Relaxed surfaces of TaCFe (P4/mmm)

Miller indices refer to the conventional cell with roughly a = 3.1 Å, c = 3.9 Å. A slab's termination, or an adsorbate's site, needn't be the most stable one. Unless it was free, the lattice is the bulk crystal's, which may come from another functional.

A (110) slab (10 C, 10 Fe and 10 Ta atoms), relaxed in r2SCAN:
30
Lattice="3.82 0 0 0 8.7253 0 0 0 23.6253" pbc="T T F"
C 0 2.121 7.329
C 0 6.483 7.329
Ta 0 4.291 7.569
Ta 0 8.654 7.569
Fe 1.91 2.095 7.658
Fe 1.91 6.458 7.658
Fe 1.91 0.063 9.6
C 0 4.341 9.626
Fe 1.91 4.426 9.6
C 0 8.703 9.626
Ta 0 2.172 9.667
Ta 0 6.534 9.667
Ta 0 0.002 11.813
C 0 2.184 11.813
Fe 1.91 2.184 11.813
Ta 0 4.365 11.813
C 0 6.546 11.813
Fe 1.91 6.546 11.813
C 0 0.026 13.999
Ta 0 2.196 13.959
Fe 1.91 4.304 14.026
C 0 4.389 13.999
Ta 0 6.558 13.959
Fe 1.91 8.667 14.026
Fe 1.91 2.272 15.967
Fe 1.91 6.634 15.967
Ta 0 0.076 16.057
Ta 0 4.438 16.057
C 0 2.246 16.297
C 0 6.609 16.297

A (001) slab (12 C, 12 Fe and 12 Ta atoms), relaxed in r2SCAN with the first 16 atoms held:
36
Lattice="3.0841 0 0 0 12.3426 0 0 0 26.3599" pbc="T T F"
Fe 1.542 1.543 11.27
Fe 1.542 4.628 11.27
Fe 1.542 7.714 11.27
Fe 1.542 10.8 11.27
Ta 0 0 13.18
C 1.542 1.543 13.18
Ta 0 3.086 13.18
C 1.542 4.628 13.18
Ta 0 6.171 13.18
C 1.542 7.714 13.18
Ta 0 9.257 13.18
C 1.542 10.8 13.18
Fe 1.542 1.543 15.09
Fe 1.542 4.628 15.09
Fe 1.542 7.714 15.09
Fe 1.542 10.8 15.09
Fe 1.542 8.009 7.479
Fe 1.542 10.508 7.48
C 1.542 1.559 9.241
C 1.542 4.611 9.241
C 1.542 7.687 9.346
C 1.542 10.826 9.346
Ta 0 9.256 9.428
Ta 0 0.073 9.528
Ta 0 6.097 9.529
Ta 0 3.084 9.599
Ta 0 6.244 16.832
Ta 0 9.256 16.761
Ta 0 12.268 16.831
Ta 0 3.085 16.932
C 1.542 1.515 17.014
C 1.542 4.655 17.013
C 1.542 7.73 17.119
C 1.542 10.782 17.119
Fe 1.542 1.838 18.881
Fe 1.542 4.337 18.88
